Relaxed surfaces of La2Ir (Pnma)

Miller indices refer to the conventional cell with roughly a = 13.6 Å, b = 4.3 Å, c = 6.8 Å. A slab's termination, or an adsorbate's site, needn't be the most stable one. Unless it was free, the lattice is the bulk crystal's, which may come from another functional.

A (101) slab (8 Ir and 16 La atoms), relaxed in RPBE:
24
Lattice="4.3308 0 0 0 15.5183 0 0 0 26.0374" pbc="T T F"
La 3.248 13.72 7.98
La 3.248 2.666 8.501
La 1.083 10.129 8.53
Ir 1.083 4.547 8.702
La 3.248 6.403 8.818
Ir 1.083 12.879 9.547
Ir 3.248 9.074 10.093
La 1.083 15.516 10.96
La 3.248 11.824 11.241
Ir 3.248 1.912 11.314
La 1.083 3.864 11.444
La 1.083 8.197 11.841
La 3.248 1.442 14.197
La 3.248 5.775 14.593
Ir 1.083 7.727 14.723
La 1.083 13.334 14.796
La 3.248 9.642 15.078
Ir 1.083 0.565 15.944
Ir 3.248 12.278 16.491
La 1.083 3.236 17.22
Ir 3.248 5.092 17.335
La 1.083 6.973 17.537
La 3.248 15.028 17.508
La 1.083 11.437 18.058

A (101) slab with CO added as an adsorbate (1 C, 16 Ir, 32 La and 1 O atoms), relaxed in RPBE with the first 24 atoms held:
50
Lattice="8.6615 0 0 0 15.5183 0 0 0 26.0374" pbc="T T F"
La 3.248 13.72 6.73
La 7.579 13.72 6.73
La 3.248 2.666 7.251
La 7.579 2.666 7.251
La 1.083 10.129 7.28
La 5.413 10.129 7.28
Ir 1.083 4.547 7.452
Ir 5.413 4.547 7.452
La 3.248 6.403 7.568
La 7.579 6.403 7.568
Ir 1.083 12.879 8.297
Ir 5.413 12.879 8.297
Ir 3.248 9.074 8.843
Ir 7.579 9.074 8.843
La 1.083 15.516 9.71
La 5.413 15.516 9.71
La 3.248 11.824 9.991
La 7.579 11.824 9.991
Ir 3.248 1.912 10.064
Ir 7.579 1.912 10.064
La 1.083 3.864 10.194
La 5.413 3.864 10.194
La 1.083 8.197 10.591
La 5.413 8.197 10.591
La 7.578 1.446 12.96
La 3.247 1.471 12.988
La 3.247 5.735 13.255
La 7.577 5.74 13.381
Ir 1.058 7.688 13.398
Ir 5.435 7.688 13.398
La 1.02 13.353 13.608
La 5.473 13.353 13.608
La 7.578 9.673 13.786
La 3.247 9.617 14.031
Ir 1.048 0.603 14.732
Ir 5.445 0.603 14.732
Ir 3.247 12.457 15.195
Ir 7.577 12.221 15.257
La 1.018 3.307 15.974
La 5.475 3.307 15.973
Ir 3.246 5.12 15.997
Ir 7.577 5.166 16.127
La 1.251 7.175 16.217
La 5.242 7.175 16.217
La 7.578 14.914 16.295
La 3.247 15.086 16.266
C 3.247 9.383 16.459
La 1.359 11.198 16.878
La 5.134 11.198 16.878
O 3.247 9.854 17.767

A (101) slab with CO added as an adsorbate (1 C, 16 Ir, 32 La and 1 O atoms), relaxed in RPBE with the first 24 atoms held:
50
Lattice="8.6615 0 0 0 15.5183 0 0 0 26.0374" pbc="T T F"
La 3.248 13.72 6.73
La 7.579 13.72 6.73
La 3.248 2.666 7.251
La 7.579 2.666 7.251
La 1.083 10.129 7.28
La 5.413 10.129 7.28
Ir 1.083 4.547 7.452
Ir 5.413 4.547 7.452
La 3.248 6.403 7.568
La 7.579 6.403 7.568
Ir 1.083 12.879 8.297
Ir 5.413 12.879 8.297
Ir 3.248 9.074 8.843
Ir 7.579 9.074 8.843
La 1.083 15.516 9.71
La 5.413 15.516 9.71
La 3.248 11.824 9.991
La 7.579 11.824 9.991
Ir 3.248 1.912 10.064
Ir 7.579 1.912 10.064
La 1.083 3.864 10.194
La 5.413 3.864 10.194
La 1.083 8.197 10.591
La 5.413 8.197 10.591
La 7.614 1.435 12.938
La 3.294 1.487 12.986
La 3.227 5.751 13.243
La 7.5 5.773 13.441
Ir 1.017 7.689 13.354
Ir 5.357 7.749 13.474
La 1.145 13.333 13.548
La 5.565 13.343 13.545
La 7.567 9.663 13.785
La 3.205 9.582 14.011
Ir 1.123 0.573 14.695
Ir 5.498 0.559 14.699
Ir 3.362 12.404 15.127
Ir 7.747 12.216 15.219
Ir 3.184 4.967 15.926
La 0.963 3.276 15.957
La 5.461 3.27 15.98
Ir 7.474 5.111 16.164
La 3.327 15.058 16.245
La 1.197 7.173 16.287
La 7.684 14.931 16.254
La 4.999 7.231 16.351
C 2.856 8.856 16.637
La 1.505 11.121 16.83
La 5.484 11.4 16.806
O 3.977 9.625 16.941

A (101) slab (16 Ir and 32 La atoms), relaxed in RPBE with the first 24 atoms held:
48
Lattice="8.6615 0 0 0 15.5183 0 0 0 26.0374" pbc="T T F"
La 3.248 13.72 6.73
La 7.579 13.72 6.73
La 3.248 2.666 7.251
La 7.579 2.666 7.251
La 1.083 10.129 7.28
La 5.413 10.129 7.28
Ir 1.083 4.547 7.452
Ir 5.413 4.547 7.452
La 3.248 6.403 7.568
La 7.579 6.403 7.568
Ir 1.083 12.879 8.297
Ir 5.413 12.879 8.297
Ir 3.248 9.074 8.843
Ir 7.579 9.074 8.843
La 1.083 15.516 9.71
La 5.413 15.516 9.71
La 3.248 11.824 9.991
La 7.579 11.824 9.991
Ir 3.248 1.912 10.064
Ir 7.579 1.912 10.064
La 1.083 3.864 10.194
La 5.413 3.864 10.194
La 1.083 8.197 10.591
La 5.413 8.197 10.591
La 3.247 1.439 12.95
La 7.578 1.432 12.943
La 3.247 5.764 13.336
La 7.577 5.766 13.34
Ir 1.08 7.719 13.468
Ir 5.413 7.719 13.469
La 1.081 13.326 13.543
La 5.413 13.325 13.543
La 3.247 9.633 13.832
La 7.578 9.632 13.834
Ir 1.082 0.557 14.694
Ir 5.412 0.558 14.694
Ir 3.247 12.276 15.237
Ir 7.577 12.275 15.243
La 1.082 3.228 15.965
La 5.411 3.228 15.964
Ir 3.246 5.074 16.076
Ir 7.577 5.091 16.084
La 1.082 6.963 16.281
La 5.41 6.964 16.281
La 3.247 15.019 16.261
La 7.578 15.024 16.258
La 1.084 11.436 16.808
La 5.41 11.436 16.808
